Relaxed structures: P63/mmc Pt2Si3(0001) on P63/mmc Ru(0001)

4 cells of Pt2Si3(0001) on 9 of Ru(0001), with [2-1-10] along [11-20]; the film is strained by +3.7% and +3.7% in the plane and −2.3% along its normal. The learned potential PET-MAD placed the film on the substrate, for up to three pairs of terminations. DFT then relaxed up to 6 Å on each side of the interface, with the rest of the substrate held and the rest of the film rigid, and the same atoms of each slab alone.

The interface (16 Pt, 54 Ru and 24 Si atoms), relaxed in r2SCAN+rVV10:
94
Lattice="8.0975 0 0 -4.0488 7.0126 0 0 0 35.84" pbc="T T F"
Ru 0.001 1.557 6.848
Ru 2.7 1.557 6.848
Ru 5.399 1.557 6.848
Ru -1.349 3.895 6.848
Ru 1.35 3.895 6.848
Ru 4.05 3.895 6.848
Ru -2.698 6.232 6.848
Ru 0.001 6.232 6.848
Ru 2.7 6.232 6.848
Ru 1.35 0.779 8.9
Ru 4.049 0.779 8.9
Ru 6.748 0.779 8.9
Ru 0 3.117 8.9
Ru 2.699 3.117 8.9
Ru 5.399 3.117 8.9
Ru -1.349 5.455 8.9
Ru 1.35 5.455 8.9
Ru 4.049 5.455 8.9
Ru -0.001 1.557 11.052
Ru 2.699 1.557 11.052
Ru 5.398 1.557 11.052
Ru -1.35 3.895 11.052
Ru 1.349 3.895 11.052
Ru 4.048 3.895 11.052
Ru -2.7 6.232 11.052
Ru -0.001 6.232 11.052
Ru 2.699 6.232 11.052
Ru 4.07 0.748 13.217
Ru 6.783 0.748 13.212
Ru 1.377 0.762 13.193
Ru 0.043 3.099 13.211
Ru 2.714 3.102 13.219
Ru 5.429 3.097 13.199
Ru -1.313 5.448 13.217
Ru 1.373 5.439 13.227
Ru 4.068 5.446 13.218
Ru 0.023 1.544 15.327
Ru 2.7 1.542 15.334
Ru 5.415 1.522 15.271
Ru -1.311 3.897 15.27
Ru 4.051 3.893 15.264
Ru -2.686 6.239 15.334
Ru 1.369 3.906 15.39
Ru 0.03 6.215 15.387
Ru 2.699 6.21 15.39
Ru 5.423 3.101 17.244
Ru 1.346 0.78 17.385
Ru 4.057 0.822 17.417
Ru 6.769 0.829 17.397
Ru -0.033 3.071 17.396
Ru 2.783 3.066 17.415
Ru -1.383 5.424 17.416
Ru 4.134 5.405 17.415
Ru 1.372 5.44 17.59
Si 1.361 3.29 19.324
Si 3.227 6.523 19.324
Si -0.567 6.559 19.358
Si 5.401 3.114 19.495
Pt -0.636 1.922 20.138
Pt 3.377 1.949 20.187
Pt -2.702 5.45 20.187
Pt 1.332 5.461 20.44
Si 1.379 0.761 20.989
Si 5.433 0.814 21.062
Si -0.693 4.235 21.06
Si 3.399 4.27 21.074
Si -0.558 1.886 22.609
Si 3.438 1.917 22.645
Si -2.636 5.43 22.643
Si 1.398 5.43 22.819
Pt 1.452 0.738 23.419
Pt 5.51 0.817 23.441
Pt -0.646 4.191 23.44
Pt 3.465 4.25 23.45
Si 1.229 3.12 24.809
Si 5.277 3.12 24.809
Si -0.796 6.627 24.809
Si 3.253 6.627 24.809
Pt 1.222 0.781 26.153
Pt 5.27 0.781 26.153
Pt -0.803 4.287 26.153
Pt 3.246 4.287 26.153
Si -0.802 1.951 26.782
Si 3.247 1.951 26.782
Si -2.826 5.457 26.782
Si 1.222 5.457 26.782
Si 1.226 0.775 28.621
Si 5.275 0.775 28.621
Si -0.798 4.281 28.621
Si 3.25 4.281 28.621
Pt -0.799 1.944 29.09
Pt 3.249 1.944 29.09
Pt -2.824 5.45 29.09
Pt 1.225 5.45 29.09

The strained slab of P63/mmc Pt2Si3(0001) alone (16 Pt and 24 Si atoms), relaxed in r2SCAN+rVV10:
40
Lattice="8.0975 0 0 -4.0488 7.0126 0 0 0 23.04" pbc="T T F"
Si 1.349 3.112 6.752
Si 5.397 3.112 6.752
Si -0.676 6.619 6.752
Si 3.373 6.619 6.752
Pt -0.669 1.939 7.455
Pt 3.38 1.939 7.455
Pt -2.694 5.445 7.455
Pt 1.355 5.445 7.455
Si 1.36 0.769 8.266
Si 5.409 0.769 8.266
Si -0.664 4.275 8.266
Si 3.384 4.275 8.266
Si -0.686 1.961 9.933
Si 3.362 1.961 9.933
Si -2.711 5.467 9.933
Si 1.338 5.467 9.933
Pt 1.349 0.789 10.647
Pt 5.398 0.789 10.647
Pt -0.675 4.295 10.647
Pt 3.374 4.295 10.647
Si 1.349 3.102 12.012
Si 5.397 3.102 12.012
Si -0.676 6.608 12.012
Si 3.373 6.608 12.012
Pt 1.341 0.763 13.356
Pt 5.39 0.763 13.356
Pt -0.683 4.269 13.356
Pt 3.365 4.269 13.356
Si -0.682 1.933 13.984
Si 3.366 1.933 13.984
Si -2.707 5.439 13.984
Si 1.342 5.439 13.984
Si 1.346 0.756 15.824
Si 5.394 0.756 15.824
Si -0.679 4.263 15.824
Si 3.37 4.263 15.824
Pt -0.68 1.926 16.293
Pt 3.369 1.926 16.293
Pt -2.704 5.432 16.293
Pt 1.345 5.432 16.293

The interface (16 Pt, 54 Ru and 24 Si atoms), relaxed in r2SCAN+rVV10:
94
Lattice="8.0975 0 0 -4.0488 7.0126 0 0 0 35.84" pbc="T T F"
Ru 0.001 1.557 6.868
Ru 2.7 1.557 6.868
Ru 5.399 1.557 6.868
Ru -1.349 3.895 6.868
Ru 1.35 3.895 6.868
Ru 4.05 3.895 6.868
Ru -2.698 6.232 6.868
Ru 0.001 6.232 6.868
Ru 2.7 6.232 6.868
Ru 1.35 0.779 8.92
Ru 4.049 0.779 8.92
Ru 6.748 0.779 8.92
Ru 0 3.117 8.92
Ru 2.699 3.117 8.92
Ru 5.399 3.117 8.92
Ru -1.349 5.455 8.92
Ru 1.35 5.455 8.92
Ru 4.049 5.455 8.92
Ru -0.001 1.557 11.072
Ru 2.699 1.557 11.072
Ru 5.398 1.557 11.072
Ru -1.35 3.895 11.072
Ru 1.349 3.895 11.072
Ru 4.048 3.895 11.072
Ru -2.7 6.232 11.072
Ru -0.001 6.232 11.072
Ru 2.699 6.232 11.072
Ru 6.788 0.748 13.216
Ru 1.391 0.756 13.225
Ru 4.069 0.752 13.223
Ru 0.045 3.101 13.226
Ru 2.724 3.103 13.235
Ru 5.428 3.102 13.212
Ru -1.313 5.446 13.23
Ru 1.379 5.437 13.231
Ru 4.08 5.441 13.236
Ru 0.039 1.541 15.326
Ru 5.407 1.536 15.259
Ru -1.327 3.904 15.294
Ru 4.06 3.894 15.329
Ru 2.701 1.556 15.362
Ru 1.369 3.91 15.372
Ru -2.682 6.234 15.374
Ru 0.022 6.224 15.393
Ru 2.699 6.209 15.363
Ru 6.755 0.835 17.344
Ru 5.484 3.063 17.331
Ru 4.045 0.844 17.406
Ru -0.031 3.076 17.375
Ru 2.759 3.103 17.434
Ru -1.375 5.443 17.439
Ru 1.357 0.761 17.467
Ru 1.369 5.445 17.546
Ru 4.085 5.433 17.453
Si 1.173 3.463 19.319
Si 2.949 6.705 19.323
Si 4.791 3.796 19.396
Si -0.711 6.759 19.356
Pt -1.322 2.307 19.826
Pt -2.921 6.07 19.914
Pt 3.173 2.175 19.986
Pt 1.104 5.652 20.299
Si 5.156 0.908 21.19
Si -0.909 3.866 21.642
Si 3.114 3.806 21.807
Si 1.134 0.355 21.878
Pt 7.195 1.514 22.617
Pt 5.16 4.973 22.618
Pt 3.154 1.472 22.708
Pt 1.121 4.838 22.772
Si 1.093 2.585 23.51
Si 5.171 2.659 23.482
Si -0.886 6.133 23.473
Si 3.084 6.179 23.459
Si 3.057 1.508 25.113
Si 7.106 1.508 25.113
Si 1.033 5.014 25.113
Si 5.081 5.014 25.113
Pt 0.997 2.653 25.852
Pt 5.045 2.653 25.852
Pt -1.028 6.16 25.852
Pt 3.021 6.16 25.852
Si 1.654 0.703 27.432
Si 5.702 0.703 27.432
Si -0.371 4.21 27.432
Si 3.678 4.21 27.432
Pt 1.725 3.087 28.513
Pt 5.774 3.087 28.513
Pt -0.299 6.593 28.513
Pt 3.75 6.593 28.513
Si -0.323 1.902 29.052
Si 3.725 1.902 29.052
Si -2.348 5.408 29.052
Si 1.701 5.408 29.052

The strained slab of P63/mmc Pt2Si3(0001) alone (16 Pt and 24 Si atoms), relaxed in r2SCAN+rVV10:
40
Lattice="8.0975 0 0 -4.0488 7.0126 0 0 0 23.04" pbc="T T F"
Si 0.52 2.338 6.7
Si 4.569 2.338 6.7
Si -1.504 5.845 6.7
Si 2.544 5.845 6.7
Pt 2.508 1.159 7.277
Pt 6.557 1.158 7.277
Pt 0.484 4.665 7.277
Pt 4.533 4.665 7.277
Si 0.54 0.025 8.345
Si 4.589 0.025 8.346
Si -1.484 3.531 8.345
Si 2.564 3.531 8.345
Pt -0.849 1.572 9.939
Pt 3.2 1.572 9.939
Pt -2.873 5.078 9.939
Pt 1.175 5.078 9.939
Si 1.148 2.701 10.719
Si 5.197 2.701 10.719
Si -0.876 6.207 10.719
Si 3.173 6.207 10.719
Si 3.138 1.532 12.332
Si 7.186 1.532 12.332
Si 1.113 5.038 12.332
Si 5.162 5.038 12.332
Pt 1.077 2.678 13.071
Pt 5.126 2.678 13.071
Pt -0.947 6.184 13.071
Pt 3.102 6.184 13.071
Si 1.734 0.728 14.651
Si 5.783 0.728 14.651
Si -0.29 4.234 14.651
Si 3.759 4.234 14.651
Pt 1.806 3.112 15.732
Pt 5.855 3.112 15.732
Pt -0.219 6.618 15.732
Pt 3.83 6.618 15.732
Si -0.243 1.927 16.271
Si 3.806 1.927 16.271
Si -2.267 5.433 16.271
Si 1.781 5.433 16.271

The interface (16 Pt, 54 Ru and 24 Si atoms), relaxed in r2SCAN+rVV10:
94
Lattice="8.0975 0 0 -4.0488 7.0126 0 0 0 35.84" pbc="T T F"
Ru 0.001 1.557 6.737
Ru 2.7 1.557 6.737
Ru 5.399 1.557 6.737
Ru -1.349 3.895 6.737
Ru 1.35 3.895 6.737
Ru 4.05 3.895 6.737
Ru -2.698 6.232 6.737
Ru 0.001 6.232 6.737
Ru 2.7 6.232 6.737
Ru 1.35 0.779 8.789
Ru 4.049 0.779 8.789
Ru 6.748 0.779 8.789
Ru 0 3.117 8.789
Ru 2.699 3.117 8.789
Ru 5.399 3.117 8.789
Ru -1.349 5.455 8.789
Ru 1.35 5.455 8.789
Ru 4.049 5.455 8.789
Ru -0.001 1.557 10.94
Ru 2.699 1.557 10.94
Ru 5.398 1.557 10.94
Ru -1.35 3.895 10.94
Ru 1.349 3.895 10.94
Ru 4.048 3.895 10.94
Ru -2.7 6.232 10.94
Ru -0.001 6.232 10.94
Ru 2.699 6.232 10.94
Ru 1.387 0.771 13.096
Ru 4.074 0.761 13.1
Ru 6.757 0.772 13.097
Ru 0.026 3.115 13.099
Ru 2.724 3.101 13.105
Ru 5.425 3.1 13.1
Ru -1.313 5.431 13.097
Ru 1.363 5.43 13.1
Ru 4.073 5.424 13.097
Ru -2.681 6.222 15.149
Ru 0.006 1.562 15.159
Ru 2.724 1.562 15.229
Ru 5.394 1.56 15.235
Ru 4.057 3.872 15.229
Ru 2.697 6.224 15.159
Ru -1.348 3.886 15.272
Ru 1.362 3.887 15.271
Ru 0.007 6.234 15.27
Ru 1.327 0.748 17.183
Ru 6.792 0.751 17.194
Ru 4.064 5.486 17.181
Ru 0.015 3.126 17.322
Ru -1.332 5.443 17.292
Ru 1.35 5.436 17.317
Ru 4.058 0.775 17.376
Ru 2.718 3.105 17.357
Ru 5.404 3.112 17.379
Si 8.08 0.018 19.212
Pt 2.09 1.309 19.567
Pt 5.944 1.275 19.574
Pt 3.96 4.565 19.564
Pt -0.06 4.734 19.613
Si 4 0.07 20.284
Si 1.943 3.555 20.323
Si 5.998 3.554 20.272
Si 1.848 1.16 21.915
Si 6.033 1.165 21.922
Si 3.931 4.765 21.913
Si -0.121 4.719 21.97
Pt 5.928 3.528 22.75
Pt 3.926 0.032 22.76
Pt 1.857 3.534 22.772
Pt 3.907 7.01 22.841
Si 3.943 2.377 23.723
Si 1.96 5.871 23.833
Si -0.065 2.355 23.851
Si -2.049 5.857 23.861
Pt 0.457 0.173 25.45
Pt 4.506 0.173 25.45
Pt -1.567 3.68 25.45
Pt 2.482 3.68 25.45
Si 2.482 1.34 26.176
Si 6.53 1.34 26.176
Si 0.457 4.847 26.176
Si 4.506 4.847 26.176
Si 0.449 0.17 27.838
Si 4.498 0.17 27.838
Si -1.575 3.676 27.838
Si 2.473 3.676 27.838
Pt 2.473 1.339 28.671
Pt 6.522 1.339 28.671
Pt 0.449 4.845 28.671
Pt 4.498 4.845 28.671
Si 0.451 2.511 29.372
Si 4.499 2.511 29.372
Si -1.574 6.017 29.372
Si 2.475 6.017 29.372

The strained slab of P63/mmc Pt2Si3(0001) alone (16 Pt and 24 Si atoms), relaxed in r2SCAN+rVV10:
40
Lattice="8.0975 0 0 -4.0488 7.0126 0 0 0 23.04" pbc="T T F"
Pt 2.06 1.054 6.705
Pt 6.109 1.054 6.705
Pt 0.036 4.56 6.705
Pt 4.085 4.56 6.705
Si 2.049 3.404 7.224
Si 6.098 3.404 7.224
Si 0.025 6.91 7.224
Si 4.073 6.91 7.224
Si 2.098 1.143 9.015
Si 6.146 1.143 9.015
Si 0.073 4.649 9.015
Si 4.122 4.649 9.015
Pt -1.96 3.504 9.696
Pt 2.088 3.504 9.696
Pt -3.985 7.01 9.696
Pt 0.064 7.01 9.696
Si -0.009 2.203 10.862
Si 4.04 2.203 10.862
Si -2.033 5.709 10.862
Si 2.016 5.71 10.862
Pt 2.01 2.797 12.361
Pt 6.059 2.797 12.361
Pt -0.014 6.303 12.361
Pt 4.035 6.303 12.361
Si 2.01 0.458 13.087
Si 6.059 0.458 13.087
Si -0.014 3.964 13.087
Si 4.034 3.964 13.087
Si 2.002 2.794 14.749
Si 6.051 2.794 14.749
Si -0.023 6.3 14.749
Si 4.026 6.3 14.749
Pt 2.002 0.456 15.582
Pt 6.05 0.456 15.582
Pt -0.023 3.962 15.582
Pt 4.026 3.962 15.582
Si -0.021 1.628 16.283
Si 4.028 1.628 16.283
Si -2.046 5.134 16.283
Si 2.003 5.134 16.283
